Relaxed surfaces of CaAlTaO5 (C2/c)

Miller indices refer to the conventional cell with roughly a = 6.7 Å, b = 8.9 Å, c = 7.4 Å, beta = 114.4°. A slab's termination, or an adsorbate's site, needn't be the most stable one. Unless it was free, the lattice is the bulk crystal's, which may come from another functional.

A (110) slab (6 Al, 6 Ca, 30 O and 6 Ta atoms), relaxed in PBEsol:
48
Lattice="5.5813 0 0 -1.8328 7.1384 0 0 0 28.7905" pbc="T T F"
O 0.832 1.757 7.556
O 1.827 5.491 7.716
Ca 4.592 0.637 7.877
O -1.068 5.714 8.19
Al 3.125 4.75 8.619
O 3.255 3.033 8.791
O 2.693 0.408 9.062
Ta 1.561 2.044 9.212
Ta 0.534 5.655 9.171
O 0.556 3.726 9.571
O -0.066 1.049 9.998
O 2.575 5.485 10.209
Al 3.674 6.691 10.948
Ca 4.363 2.918 11.001
O -0.314 5.902 10.965
O 2.268 2.002 11.147
O 3.041 7.01 12.547
Al 1.8 2.42 12.755
O 0.293 3.374 12.8
Ca 1.103 5.749 12.793
O 3.111 3.532 13.187
O 1.604 1.032 13.836
O -0.765 5.506 14.128
Ta 0 0 14.395
Ta -0.916 3.569 14.395
O 4.514 1.633 14.662
O 2.145 6.106 14.954
O 0.638 3.607 15.604
Ca 2.646 1.389 15.997
O 3.456 3.764 15.99
Al 1.949 4.719 16.036
O 0.708 0.128 16.243
O 1.48 5.136 17.643
Al 0.074 0.448 17.842
O 4.063 1.237 17.825
Ca -0.614 4.221 17.79
O 1.173 1.653 18.582
O 3.814 6.09 18.792
O 3.192 3.413 19.219
Ta 3.214 1.483 19.619
Ta 2.188 5.094 19.578
O 1.056 6.73 19.729
O 0.494 4.106 19.999
Al 0.623 2.388 20.172
O 4.816 1.424 20.6
Ca -0.843 6.502 20.914
O 1.922 1.648 21.075
O 2.916 5.381 21.234

A (11-2) slab (8 Al, 8 Ca, 40 O and 8 Ta atoms), relaxed in PBEsol:
64
Lattice="5.5813 0 0 0.6448 10.6599 0 0 0 29.7048" pbc="T T F"
O 1.935 6.335 8.267
O 4.03 0.679 8.678
O 0.681 8.985 9.039
Al 0.68 7.217 9.202
O 4.252 3.965 9.443
O 1.666 4.068 9.632
Ta 2.977 5.512 9.639
O 4.548 6.777 9.557
Ta 5.25 0.006 9.83
Ca 2.841 2.167 9.853
O 0.55 1.723 10.129
Al 5.737 3.496 10.244
O 1.735 6.879 10.622
Ca 3.354 8.506 10.75
O 4.541 10.522 11.17
O 1.699 9.955 11.349
O 3.215 5.185 11.635
O 5.704 3.918 11.989
O 3.313 2.413 12.309
Al 3.765 0.743 12.719
Ca 1.313 6.118 12.708
Ta 4.063 4.198 13.05
O 2.883 8.036 12.983
O 5.709 8.257 13.046
Ta 1.577 9.571 13.221
O 2.405 0.173 13.634
O 5.257 0.416 13.571
Ca 1.253 2.246 13.732
O 4.719 5.874 13.847
Al 4.327 7.597 13.903
O 2.33 4.355 14.125
O 4.947 3.232 14.497
O 1.56 9.267 15.208
O 4.178 8.144 15.579
Al 2.18 4.902 15.801
O 1.788 6.624 15.858
Ca 5.254 10.253 15.973
O 0.606 1.423 16.134
O 3.458 1.666 16.071
Ta 4.93 2.928 16.484
O 0.799 4.242 16.659
O 3.624 4.463 16.721
Ta 2.445 8.301 16.655
Al 2.097 1.096 16.986
Ca 5.194 6.381 16.997
O 3.194 10.086 17.395
O 0.803 8.581 17.716
O 3.292 7.314 18.069
O 4.809 2.544 18.355
O 1.966 1.977 18.534
Ca 3.153 3.993 18.955
O 4.772 5.619 19.083
Al 0.77 9.003 19.461
O 5.312 0.116 19.576
Ta 0.612 1.833 19.875
Ca 3.666 10.332 19.852
O 1.959 5.722 20.148
Ta 3.53 6.987 20.066
O 4.841 8.431 20.072
O 2.255 8.534 20.262
Al 5.827 5.282 20.502
O 0.245 3.514 20.666
O 1.833 1.16 21.027
O 4.572 6.163 21.438

A (20-1) slab (16 Al, 16 Ca, 80 O and 16 Ta atoms), relaxed in PBEsol:
128
Lattice="8.9233 0 0 0 13.4316 0 0 0 28.4198" pbc="T T F"
O 5.054 8.784 7.255
O 0.788 2.659 7.568
O 6.988 3.929 7.919
O 2.744 10.548 7.992
Ca 5.364 2.238 8.113
O 3.76 0.779 8.324
Al 6.251 7.885 8.296
O 7.885 7.192 8.438
Ta 4.474 10.05 8.525
O 0.426 12.507 8.538
Ta 8.749 3.684 8.682
O 5.284 6.464 8.794
O 5.265 11.781 8.764
Ca 1.487 0.927 8.868
O 1.009 5.12 8.993
Al 6.171 5.013 9.143
Al 1.618 11.367 9.08
O 6.299 9.349 9.311
O 6.27 0.764 9.538
Ca 7.526 11.562 9.461
Ca 3.223 5.621 9.633
O 4.894 3.874 9.654
O 1.784 7.453 9.755
Ta 4.425 13.289 9.861
O 8.645 2.369 10.032
Ta 0.006 6.72 9.986
O 0.619 10.314 10.087
O 2.75 12.341 10.132
O 7.573 5.142 10.194
O 3.855 9.472 10.248
Al 7.325 1.43 10.811
O 3.868 1.51 10.802
Al 2.76 8.295 10.948
O 8.157 8.123 11.036
O 2.764 4.132 11.341
Ca 5.823 8.743 11.419
O 8.149 0.148 11.649
Ta 4.434 3.138 11.593
O 3.914 7.106 11.567
O 7.189 10.643 11.595
O 5.071 12.619 11.628
O 0.542 5.933 11.746
O 6.348 2.488 11.849
Ta 0.045 9.777 11.855
O 1.829 9.004 12.219
O 5.205 4.845 12.336
Ca 7.487 4.747 12.512
Al 1.671 4.857 12.523
Ca 2.974 11.587 12.51
O 0.681 11.438 12.627
Al 6.115 11.607 12.626
O 1.848 0.327 13.086
O 6.319 7.183 13.147
O 4.955 10.381 13.181
O 3.962 2.561 13.363
O 0.555 3.787 13.353
Ta 4.517 6.357 13.353
Ta 0.02 13.131 13.356
O 8.508 9.097 13.646
O 2.659 5.703 13.729
O 7.101 12.392 13.838
Al 2.856 1.375 14.067
Ca 6.06 1.412 14.113
O 8.375 1.369 14.199
O 3.914 8.025 14.22
Ca 1.599 7.982 14.307
Al 7.317 8.018 14.353
O 2.639 10.433 14.582
O 7.121 3.69 14.691
O 4.046 0.296 14.773
Ta 0.055 3.036 15.066
O 5.016 5.607 15.067
O 8.424 6.832 15.057
Ta 4.482 9.694 15.063
O 0.493 12.444 15.239
O 1.857 2.211 15.273
O 6.31 9.066 15.334
Al 1.653 11.218 15.794
O 5.143 11.387 15.792
Al 6.133 4.537 15.897
Ca 3.026 4.647 15.908
Ca 7.436 11.237 15.91
O 0.744 4.548 16.084
O 6.291 0.389 16.2
O 1.886 6.906 16.57
Ta 4.507 13.048 16.564
O 5.004 3.46 16.674
Ta 8.896 6.255 16.827
O 3.687 9.245 16.77
O 0.609 10.206 16.792
O 2.728 12.182 16.824
O 8.375 2.287 16.853
Ca 1.361 0.651 17.001
O 7.226 5.261 17.079
O 3.696 1.27 17.384
Al 7.221 1.098 17.472
O 8.329 7.883 17.618
Al 2.863 7.963 17.609
O 3.112 4.251 18.226
O 8.316 13.352 18.172
O 7.211 10.483 18.288
O 5.08 12.511 18.333
Ta 4.468 2.673 18.434
O 4.184 7.024 18.388
Ta 8.887 9.536 18.559
O 6.246 1.94 18.665
Ca 7.685 3.773 18.787
O 0.432 5.519 18.765
O 1.809 8.629 18.882
Ca 3.064 11.263 18.959
O 1.838 0.044 19.108
Al 1.709 4.38 19.277
Al 6.079 11.458 19.34
O 5.471 4.274 19.427
O 0.822 2.929 19.626
Ca 5.948 8.466 19.552
Ta 4.288 5.71 19.737
O 0.804 11.044 19.656
O 4.888 10.318 19.882
Ta 0.012 12.774 19.895
O 3.424 2.201 19.982
Al 1.789 1.508 20.123
O 8.221 8.615 20.096
Ca 0.903 7.155 20.307
O 7.206 12.277 20.428
O 2.526 5.465 20.501
O 5.25 6.735 20.852
O 0.592 0.609 21.164

A (001) slab (8 Al, 8 Ca, 40 O and 8 Ta atoms), relaxed in PBEsol:
64
Lattice="6.7067 0 0 0 8.9233 0 0 0 28.4379" pbc="T T F"
O 1.361 0.713 7.694
O 2.478 4.611 7.978
Ca 1.018 2.932 8.14
O 4.861 0.279 8.264
Al 3.064 0.599 8.513
O 0.093 7.076 8.687
Ta 6.642 8.854 8.902
O 3.136 2.272 9.073
Ta 3.503 4.251 9.419
O 5.448 3.93 9.486
O 2.268 8.572 9.79
O 0.362 1.777 9.967
O 3.839 6.061 10.127
Ca 6.119 6.085 10.576
Al 5.98 2.844 10.828
O 6.027 8.432 10.778
O 2.369 3.872 10.882
Al 2.788 7.279 10.868
Ca 2.363 1.525 11.31
O 1.481 6.38 11.676
O 4.791 1.937 11.78
O 6.634 4.045 11.968
O 3.512 8.363 12.077
Ta 5.308 0.08 12.459
Ta 1.701 4.679 12.625
O 0.391 0.695 13.104
O 3.561 5.165 13.088
O 2.182 2.835 13.343
O 5.649 7.284 13.37
Ca 4.502 3.16 13.93
Al 4.409 6.291 14.144
O 4.53 0.854 14.186
Al 1.075 1.829 14.294
O 0.954 5.315 14.252
Ca 0.983 7.622 14.508
O 6.542 2.822 15.068
O 3.302 7.297 15.094
O 5.093 5.157 15.334
O 1.924 0.703 15.35
Ta 3.783 0.217 15.813
Ta 0.176 4.542 15.979
O 1.972 3.901 16.36
O 5.557 8.506 16.47
O 0.694 6.399 16.658
O 4.004 1.919 16.762
Ca 3.121 5.986 17.128
Al 2.696 2.818 17.57
Al 6.211 7.306 17.61
O 3.115 8.334 17.556
O 6.164 3.971 17.659
Ca 6.072 1.624 17.862
O 1.645 1.599 18.311
O 5.123 6.239 18.471
O 3.216 4.11 18.648
O 0.036 8.391 18.952
Ta 1.981 8.713 19.019
O 2.348 6.734 19.364
Ta 5.549 4.392 19.536
O 5.391 2.614 19.751
Al 2.42 5.06 19.925
O 0.623 4.741 20.173
Ca 4.467 7.393 20.298
O 3.006 0.149 20.46
O 4.123 5.174 20.744

A (13-2) slab (10 Al, 10 Ca, 50 O and 10 Ta atoms), relaxed in PBEsol:
80
Lattice="8.0628 0 0 2.0911 10.8046 0 0 0 26.7776" pbc="T T F"
Ca 3.816 5.379 7.943
O 8.935 6.099 7.86
O 3.828 7.558 8.022
Al 5.166 8.58 8.106
O 5.218 10.328 8.1
O 4.763 2.112 8.352
O 6.729 7.963 8.458
O 2.251 2.929 8.808
Ta 3.135 1.236 8.99
O 5.796 5.46 9.12
Ta 7.632 6.217 9.077
O 9.653 9.764 9.526
Al 5.61 2.137 9.908
O 3.193 5.294 10.03
Ca 2.561 7.73 9.983
Al 1.882 4.066 10.118
O 8.3 4.687 10.109
Ca 7.421 9.52 10.057
O 1.808 0.692 10.319
O 7.23 1.67 10.317
O 4.334 0.965 10.472
O 8.296 7.383 10.494
Ta 0.048 0.018 10.959
O 5.391 3.503 10.967
Ta 4.996 5.394 11.059
O 4.716 7.336 11.054
O 1.986 3.405 11.757
O 2.998 9.237 11.803
O 8.515 10.287 11.831
Ca 7.549 3.247 12.045
O 6.655 5.632 12.079
Al 8.041 6.713 12.132
O 5.847 9.668 12.19
Ca 2.834 1.209 12.393
Al 4.511 8.53 12.367
O 1.543 6.103 12.599
O 4.098 5.111 12.738
O 0.422 1.091 12.765
O 7.855 7.997 13.276
Ta 2.343 4.511 13.389
Ta 7.42 9.914 13.389
O 4.894 1.025 13.501
O 8.651 3.912 14.04
O 4.264 7.931 14.013
O 3.143 2.919 14.179
Al 0.175 0.492 14.41
Ca 1.852 7.813 14.385
Al 4.708 2.309 14.646
O 8.993 10.159 14.588
O 6.094 3.39 14.699
Ca 5.2 5.776 14.733
O 6.325 9.54 14.946
O 2.7 5.617 15.021
O 3.779 10.59 14.975
O 8.033 1.687 15.724
Ta 7.753 3.629 15.718
O 7.357 5.519 15.81
Ta 4.638 9.004 15.819
O 4.453 1.639 16.284
O 8.415 8.058 16.306
O 5.519 7.353 16.46
O 2.878 8.331 16.459
O 1.493 3.728 16.748
O 4.448 4.336 16.668
Al 2.804 4.957 16.659
Ca 7.418 10.307 16.72
Ca 2.125 1.293 16.795
Al 7.138 6.885 16.869
O 5.187 10.063 17.252
Ta 5.116 2.806 17.7
O 6.952 3.562 17.658
Ta 1.551 7.786 17.787
O 2.435 6.093 17.97
O 6.02 1.059 18.319
O 7.986 6.91 18.426
Al 7.583 0.443 18.671
O 9.621 9.499 18.677
O 0.858 1.465 18.756
Ca 0.87 3.644 18.834
O 3.814 2.924 18.918

A (100) slab (8 Al, 8 Ca, 40 O and 8 Ta atoms), relaxed in PBEsol:
64
Lattice="7.3699 0 0 0 8.9233 0 0 0 26.5082" pbc="T T F"
O 4.47 4.035 7.862
O 0.785 4.889 7.862
O 6.68 1.785 7.972
O 2.996 7.139 7.972
O 1.809 0.631 8.37
O 5.494 8.293 8.37
Ca 2.32 3.282 8.463
Ca 6.005 5.641 8.463
Al 5.385 2.807 8.636
Al 1.7 6.116 8.636
Ta 7.312 0.22 8.79
Ta 3.627 8.703 8.79
O 4.149 1.648 9.23
O 0.464 7.275 9.23
O 6.177 3.727 9.959
O 2.492 5.197 9.959
O 7.113 0.648 10.574
O 3.428 8.275 10.574
O 1.848 2.651 11.107
O 5.533 6.272 11.107
Ca 4.009 1.506 11.72
Ta 5.999 4.418 11.737
Ta 2.314 4.506 11.737
Ca 0.324 7.417 11.72
Al 0.526 1.712 11.791
O 4.139 3.789 11.762
O 0.454 5.134 11.762
Al 4.211 7.211 11.791
O 6.613 2.673 12.491
O 2.928 6.251 12.491
O 1.175 0.469 12.834
O 4.86 8.455 12.834
O 2.031 3.993 13.675
O 5.716 4.93 13.675
O 3.962 1.789 14.018
O 0.278 7.134 14.018
O 6.436 0.673 14.746
Al 2.68 2.75 14.717
Al 6.365 6.174 14.717
O 2.751 8.251 14.746
Ta 4.576 0.044 14.772
Ca 6.567 2.956 14.788
Ca 2.882 5.968 14.788
Ta 0.891 8.879 14.772
O 1.358 1.811 15.402
O 5.043 7.113 15.402
O 3.463 3.814 15.935
O 7.148 5.11 15.935
O 4.399 0.735 16.55
O 0.714 8.188 16.55
O 6.427 2.813 17.278
O 2.742 6.11 17.278
Ta 3.264 4.241 17.719
Ta 6.949 4.682 17.719
Al 5.191 1.655 17.872
Al 1.506 7.269 17.872
Ca 0.886 1.179 18.045
Ca 4.571 7.744 18.045
O 1.397 3.831 18.138
O 5.082 5.092 18.138
O 3.895 2.677 18.536
O 0.21 6.246 18.536
O 6.106 0.427 18.646
O 2.421 8.496 18.646

A (011) slab (8 Al, 8 Ca, 40 O and 8 Ta atoms), relaxed in PBEsol with the first 28 atoms held:
64
Lattice="6.7067 0 0 -3.0505 11.164 0 0 0 25.0318" pbc="T T F"
O 1.543 3.627 10.405
Ca 0.763 1.363 10.733
O 3.715 5.474 10.687
Al 2.591 6.83 10.82
O 3.371 8.391 11.02
Ta 3.353 3.566 11.175
Ta -1.525 9.148 11.175
O 0.285 9.905 11.331
Al 4.116 0.302 11.531
Ca -0.763 5.769 11.617
O 2.991 1.658 11.664
O 5.163 3.505 11.945
O -2.288 10.69 12.115
O 1.466 6.581 12.159
O 2.591 4.04 12.917
O -1.163 8.149 12.872
O 4.897 0.061 13.086
O 0.362 1.908 13.368
Ca 1.065 8.961 13.414
Al -0.763 3.264 13.501
O 0.018 4.825 13.701
Ta 0 0 13.857
Ta 1.828 5.582 13.857
O 3.638 6.339 14.012
Al 4.419 7.9 14.212
Ca 2.591 2.203 14.299
O 3.294 9.256 14.345
O -1.24 11.103 14.627
O -1.386 6.745 7.429
O 5.44 0.096 7.564
O 1.214 5.197 7.812
O 0.442 8.851 8.067
Ca 3.697 5.416 8.366
Ta 0.091 6.81 8.497
Al -0.448 10.236 8.53
O 3.038 0.721 8.652
Ta 4.898 1.414 8.68
O -0.164 2.449 8.666
Ca 2.629 9.339 8.885
Al 0.57 4.019 8.969
O 2.093 7.12 9.164
O 3.972 3.159 9.306
O -1.922 10.098 9.43
O -0.583 5.238 9.518
O -0.717 7.66 10.162
O 5.352 0.505 10.29
O 4.708 3.061 14.742
O 1.019 7.07 14.87
O 0.886 9.492 15.514
O 2.225 4.632 15.601
O 6.088 0.407 15.725
O -1.79 7.61 15.868
Ca 4.38 5.392 16.147
Al -0.267 10.711 16.063
O 3.518 1.118 16.366
Ta 5.162 2.152 16.352
O 0.315 2.845 16.38
Al 0.751 4.494 16.502
Ta 0.212 7.92 16.535
Ca 3.313 9.314 16.666
O -0.139 5.879 16.965
O -0.911 9.533 17.22
O 4.62 3.47 17.468
O 1.689 7.985 17.603
